Relaxed structures from a DFT study of HBr adsorbed on Mo(110) precovered with 3.6 Br per nm²

They can include metastable forms and reference structures, such as a clean host or a free molecule. Learned potentials proposed many of the starting structures, and made any amorphous part.

A slab (Br5HMo64), relaxed in rev-vdW-DF2 with the first 32 atoms held:
70
Lattice="10.9074 0 0 -3.6358 10.2836 0 0 0 25" pbc="T T F"
Mo 0 0 6
Mo 2.727 0 6
Mo 5.454 0 6
Mo 8.181 0 6
Mo -0.909 2.571 6
Mo 1.818 2.571 6
Mo 4.545 2.571 6
Mo 7.272 2.571 6
Mo -1.818 5.142 6
Mo 0.909 5.142 6
Mo 3.636 5.142 6
Mo 6.363 5.142 6
Mo -2.727 7.713 6
Mo 0 7.713 6
Mo 2.727 7.713 6
Mo 5.454 7.713 6
Mo 0.909 1.285 8.226
Mo 3.636 1.285 8.226
Mo 6.363 1.285 8.226
Mo 9.089 1.285 8.226
Mo 0 3.856 8.226
Mo 2.727 3.856 8.226
Mo 5.454 3.856 8.226
Mo 8.181 3.856 8.226
Mo -0.909 6.427 8.226
Mo 1.818 6.427 8.226
Mo 4.545 6.427 8.226
Mo 7.272 6.427 8.226
Mo -1.818 8.998 8.226
Mo 0.909 8.998 8.226
Mo 3.636 8.998 8.226
Mo 6.363 8.998 8.226
Mo -2.727 7.729 10.442
Mo -0.003 7.698 10.438
Mo 0.005 0.006 10.464
Mo 2.735 0.005 10.47
Mo 5.463 0 10.474
Mo 8.193 0.011 10.467
Mo 1.828 2.583 10.462
Mo 4.538 2.558 10.462
Mo 7.278 2.583 10.462
Mo 9.992 2.559 10.463
Mo 0.906 5.136 10.467
Mo 3.627 5.128 10.463
Mo 6.353 5.143 10.476
Mo 9.081 5.138 10.471
Mo 2.726 7.726 10.458
Mo 5.457 7.701 10.458
Mo 0.949 1.232 12.614
Mo 6.397 1.224 12.624
Mo -0.039 3.908 12.616
Mo 5.416 3.922 12.627
Mo 1.742 6.445 12.593
Mo -0.962 6.468 12.597
Mo 4.539 6.459 12.613
Mo 7.262 6.462 12.648
Mo -1.766 8.954 12.598
Mo 0.921 8.963 12.643
Mo 3.636 8.968 12.615
Mo 6.437 8.984 12.609
Mo 3.541 1.328 12.655
Mo 8.991 1.331 12.657
Mo 2.826 3.812 12.658
Mo 8.276 3.812 12.653
Br 4.869 0.398 14.735
Br 10.342 0.403 14.723
Br 6.955 4.729 14.735
Br 1.507 4.759 14.734
Br 4.271 7.738 15.009
H 2.959 7.31 15.621

A slab (Br5HMo64), relaxed in rev-vdW-DF2 with the first 32 atoms held:
70
Lattice="10.9074 0 0 -3.6358 10.2836 0 0 0 25" pbc="T T F"
Mo 0 0 6
Mo 2.727 0 6
Mo 5.454 0 6
Mo 8.181 0 6
Mo -0.909 2.571 6
Mo 1.818 2.571 6
Mo 4.545 2.571 6
Mo 7.272 2.571 6
Mo -1.818 5.142 6
Mo 0.909 5.142 6
Mo 3.636 5.142 6
Mo 6.363 5.142 6
Mo -2.727 7.713 6
Mo 0 7.713 6
Mo 2.727 7.713 6
Mo 5.454 7.713 6
Mo 0.909 1.285 8.226
Mo 3.636 1.285 8.226
Mo 6.363 1.285 8.226
Mo 9.089 1.285 8.226
Mo 0 3.856 8.226
Mo 2.727 3.856 8.226
Mo 5.454 3.856 8.226
Mo 8.181 3.856 8.226
Mo -0.909 6.427 8.226
Mo 1.818 6.427 8.226
Mo 4.545 6.427 8.226
Mo 7.272 6.427 8.226
Mo -1.818 8.998 8.226
Mo 0.909 8.998 8.226
Mo 3.636 8.998 8.226
Mo 6.363 8.998 8.226
Mo 5.44 0.011 10.436
Mo 9.075 5.146 10.414
Mo 2.74 0.013 10.463
Mo 8.175 0.005 10.479
Mo 1.818 2.565 10.46
Mo 4.535 2.561 10.472
Mo 7.261 2.571 10.472
Mo 9.992 2.569 10.472
Mo 0.907 5.145 10.47
Mo 6.364 5.132 10.463
Mo 3.64 5.156 10.456
Mo -2.719 7.71 10.472
Mo 0.001 7.72 10.467
Mo 2.725 7.716 10.479
Mo 5.462 7.719 10.463
Mo 7.261 10.271 10.452
Mo 0.882 1.331 12.618
Mo 6.336 1.344 12.641
Mo -0.063 3.898 12.581
Mo 2.654 3.851 12.612
Mo 5.454 3.888 12.611
Mo 8.157 3.884 12.641
Mo -0.853 6.415 12.629
Mo 4.496 6.449 12.636
Mo 7.372 6.405 12.591
Mo -1.85 9 12.59
Mo 0.843 9 12.642
Mo 3.653 8.973 12.583
Mo 3.745 1.214 12.662
Mo 9.191 1.237 12.656
Mo 1.881 6.356 12.658
Mo 6.28 9.044 12.66
Br 2.386 2.144 14.725
Br 7.879 2.17 14.747
Br 7.569 8.096 14.745
Br 0.607 7.309 14.762
Br 4.847 5.146 15.004
H 6.18 5.548 15.586

A slab (Br5HMo64), relaxed in rev-vdW-DF2 with the first 32 atoms held:
70
Lattice="10.9074 0 0 -3.6358 10.2836 0 0 0 25" pbc="T T F"
Mo 0 0 6
Mo 2.727 0 6
Mo 5.454 0 6
Mo 8.181 0 6
Mo -0.909 2.571 6
Mo 1.818 2.571 6
Mo 4.545 2.571 6
Mo 7.272 2.571 6
Mo -1.818 5.142 6
Mo 0.909 5.142 6
Mo 3.636 5.142 6
Mo 6.363 5.142 6
Mo -2.727 7.713 6
Mo 0 7.713 6
Mo 2.727 7.713 6
Mo 5.454 7.713 6
Mo 0.909 1.285 8.226
Mo 3.636 1.285 8.226
Mo 6.363 1.285 8.226
Mo 9.089 1.285 8.226
Mo 0 3.856 8.226
Mo 2.727 3.856 8.226
Mo 5.454 3.856 8.226
Mo 8.181 3.856 8.226
Mo -0.909 6.427 8.226
Mo 1.818 6.427 8.226
Mo 4.545 6.427 8.226
Mo 7.272 6.427 8.226
Mo -1.818 8.998 8.226
Mo 0.909 8.998 8.226
Mo 3.636 8.998 8.226
Mo 6.363 8.998 8.226
Mo 2.723 0 10.449
Mo 8.199 0.008 10.447
Mo 7.256 2.569 10.449
Mo 0.903 5.129 10.448
Mo 6.379 5.129 10.429
Mo -0.906 2.572 10.473
Mo 1.829 2.572 10.473
Mo 4.544 2.569 10.469
Mo 3.639 5.135 10.475
Mo 9.085 5.143 10.468
Mo -2.72 7.714 10.466
Mo 0.006 7.734 10.458
Mo 2.724 7.712 10.465
Mo 5.454 7.714 10.475
Mo -3.627 10.275 10.475
Mo 1.817 10.279 10.478
Mo 0.89 1.288 12.65
Mo 3.698 1.277 12.629
Mo 6.415 1.258 12.588
Mo 9.081 1.277 12.585
Mo 0.071 3.824 12.627
Mo 5.506 3.817 12.633
Mo 2.658 3.938 12.646
Mo 8.131 3.892 12.634
Mo -0.903 6.392 12.588
Mo 1.87 6.425 12.621
Mo 4.591 6.39 12.575
Mo 7.241 6.453 12.606
Mo -1.798 8.915 12.641
Mo 3.661 8.966 12.643
Mo 6.27 9.034 12.644
Mo 0.803 9.074 12.656
Br 4.005 3.021 14.728
Br -1.25 4.716 14.73
Br 2.138 8.125 14.723
Br 7.567 8.143 14.783
Br 0.666 1.472 15.393
H 0.558 0.051 15.763

A slab (Br5HMo64), relaxed in rev-vdW-DF2 with the first 32 atoms held:
70
Lattice="10.9074 0 0 -3.6358 10.2836 0 0 0 25" pbc="T T F"
Mo 0 0 6
Mo 2.727 0 6
Mo 5.454 0 6
Mo 8.181 0 6
Mo -0.909 2.571 6
Mo 1.818 2.571 6
Mo 4.545 2.571 6
Mo 7.272 2.571 6
Mo -1.818 5.142 6
Mo 0.909 5.142 6
Mo 3.636 5.142 6
Mo 6.363 5.142 6
Mo -2.727 7.713 6
Mo 0 7.713 6
Mo 2.727 7.713 6
Mo 5.454 7.713 6
Mo 0.909 1.285 8.226
Mo 3.636 1.285 8.226
Mo 6.363 1.285 8.226
Mo 9.089 1.285 8.226
Mo 0 3.856 8.226
Mo 2.727 3.856 8.226
Mo 5.454 3.856 8.226
Mo 8.181 3.856 8.226
Mo -0.909 6.427 8.226
Mo 1.818 6.427 8.226
Mo 4.545 6.427 8.226
Mo 7.272 6.427 8.226
Mo -1.818 8.998 8.226
Mo 0.909 8.998 8.226
Mo 3.636 8.998 8.226
Mo 6.363 8.998 8.226
Mo 5.47 0.005 10.442
Mo 4.531 2.563 10.438
Mo 8.184 0.007 10.464
Mo -0.901 2.585 10.462
Mo 1.813 2.566 10.467
Mo 7.274 2.58 10.47
Mo 0.899 5.129 10.463
Mo 3.648 5.145 10.459
Mo 9.08 5.131 10.462
Mo 6.359 5.151 10.474
Mo -2.717 7.723 10.462
Mo 0.005 7.704 10.476
Mo 2.715 7.712 10.458
Mo 5.46 7.728 10.467
Mo -0.91 10.274 10.471
Mo 7.263 10.273 10.463
Mo 3.691 1.249 12.597
Mo 0.972 1.266 12.616
Mo 6.303 1.32 12.598
Mo 9.025 1.305 12.614
Mo 2.769 3.793 12.594
Mo 5.417 3.856 12.643
Mo -0.835 6.413 12.627
Mo 1.85 6.432 12.614
Mo 4.516 6.419 12.615
Mo 7.203 6.439 12.624
Mo 0.945 9 12.648
Mo 3.598 9.065 12.609
Mo 8.253 3.781 12.656
Mo -0.074 3.935 12.658
Mo 6.439 8.921 12.657
Mo -1.891 9.073 12.654
Br 1.257 3.006 14.734
Br 6.932 4.724 14.735
Br -0.587 8.132 14.735
Br 5.115 9.885 14.723
Br 3.144 6.604 15.009
H 3.17 5.225 15.625

A slab (Br5HMo64), relaxed in rev-vdW-DF2 with the first 32 atoms held:
70
Lattice="10.9074 0 0 -3.6358 10.2836 0 0 0 25" pbc="T T F"
Mo 0 0 6
Mo 2.727 0 6
Mo 5.454 0 6
Mo 8.181 0 6
Mo -0.909 2.571 6
Mo 1.818 2.571 6
Mo 4.545 2.571 6
Mo 7.272 2.571 6
Mo -1.818 5.142 6
Mo 0.909 5.142 6
Mo 3.636 5.142 6
Mo 6.363 5.142 6
Mo -2.727 7.713 6
Mo 0 7.713 6
Mo 2.727 7.713 6
Mo 5.454 7.713 6
Mo 0.909 1.285 8.226
Mo 3.636 1.285 8.226
Mo 6.363 1.285 8.226
Mo 9.089 1.285 8.226
Mo 0 3.856 8.226
Mo 2.727 3.856 8.226
Mo 5.454 3.856 8.226
Mo 8.181 3.856 8.226
Mo -0.909 6.427 8.226
Mo 1.818 6.427 8.226
Mo 4.545 6.427 8.226
Mo 7.272 6.427 8.226
Mo -1.818 8.998 8.226
Mo 0.909 8.998 8.226
Mo 3.636 8.998 8.226
Mo 6.363 8.998 8.226
Mo 1.833 2.585 10.447
Mo 4.529 2.582 10.437
Mo 2.746 7.72 10.449
Mo 8.169 7.715 10.417
Mo 2.722 0.003 10.47
Mo 5.452 0.008 10.476
Mo 8.193 0.001 10.468
Mo 10.003 2.547 10.451
Mo 7.263 2.574 10.478
Mo 0.909 5.138 10.464
Mo 3.631 5.132 10.455
Mo 6.355 5.147 10.478
Mo 9.085 5.142 10.48
Mo -0.006 7.717 10.472
Mo 5.46 7.701 10.462
Mo -3.625 10.279 10.468
Mo 0.876 1.329 12.615
Mo 3.569 1.289 12.641
Mo 6.376 1.263 12.586
Mo 2.816 3.794 12.621
Mo 8.254 3.785 12.627
Mo 0.029 3.858 12.62
Mo 5.424 3.915 12.636
Mo 1.803 6.391 12.589
Mo -0.985 6.479 12.613
Mo 4.503 6.451 12.635
Mo -1.758 8.98 12.639
Mo 0.987 8.958 12.627
Mo 3.584 9.02 12.637
Mo 6.47 8.973 12.605
Mo 9.002 1.331 12.659
Mo 7.252 6.457 12.651
Br 10.343 0.399 14.729
Br 6.973 4.719 14.736
Br 0.341 5.552 14.726
Br -0.279 9.874 14.756
Br 4.299 7.778 15.012
H 3.016 7.399 15.702

A slab (Br4Mo64), relaxed in rev-vdW-DF2 with the first 32 atoms held:
68
Lattice="10.9074 0 0 -3.6358 10.2836 0 0 0 25" pbc="T T F"
Mo 0 0 6
Mo 2.727 0 6
Mo 5.454 0 6
Mo 8.181 0 6
Mo -0.909 2.571 6
Mo 1.818 2.571 6
Mo 4.545 2.571 6
Mo 7.272 2.571 6
Mo -1.818 5.142 6
Mo 0.909 5.142 6
Mo 3.636 5.142 6
Mo 6.363 5.142 6
Mo -2.727 7.713 6
Mo 0 7.713 6
Mo 2.727 7.713 6
Mo 5.454 7.713 6
Mo 0.909 1.285 8.226
Mo 3.636 1.285 8.226
Mo 6.363 1.285 8.226
Mo 9.089 1.285 8.226
Mo 0 3.856 8.226
Mo 2.727 3.856 8.226
Mo 5.454 3.856 8.226
Mo 8.181 3.856 8.226
Mo -0.909 6.427 8.226
Mo 1.818 6.427 8.226
Mo 4.545 6.427 8.226
Mo 7.272 6.427 8.226
Mo -1.818 8.998 8.226
Mo 0.909 8.998 8.226
Mo 3.636 8.998 8.226
Mo 6.363 8.998 8.226
Mo -2.729 7.732 10.448
Mo 0.002 7.694 10.448
Mo 2.724 7.732 10.448
Mo 5.456 7.694 10.448
Mo 0.002 0.005 10.469
Mo 2.735 0.003 10.472
Mo 5.456 0.005 10.47
Mo 8.188 0.002 10.472
Mo 1.826 2.585 10.458
Mo 4.536 2.557 10.459
Mo 7.28 2.585 10.459
Mo 9.99 2.557 10.458
Mo 0.906 5.137 10.469
Mo 3.628 5.14 10.472
Mo 6.36 5.137 10.47
Mo 9.082 5.139 10.472
Mo 0.943 1.23 12.615
Mo 6.398 1.229 12.615
Mo 3.538 1.33 12.65
Mo 8.992 1.329 12.65
Mo 2.824 3.812 12.65
Mo 8.279 3.812 12.65
Mo -0.034 3.912 12.615
Mo 5.419 3.913 12.615
Mo -0.95 6.47 12.591
Mo 1.781 6.463 12.637
Mo 4.504 6.47 12.592
Mo 7.236 6.464 12.636
Mo -1.777 8.956 12.591
Mo 0.945 8.961 12.636
Mo 3.677 8.955 12.592
Mo 6.399 8.962 12.637
Br 4.875 0.387 14.716
Br 10.329 0.388 14.717
Br 1.487 4.754 14.717
Br 6.942 4.755 14.716
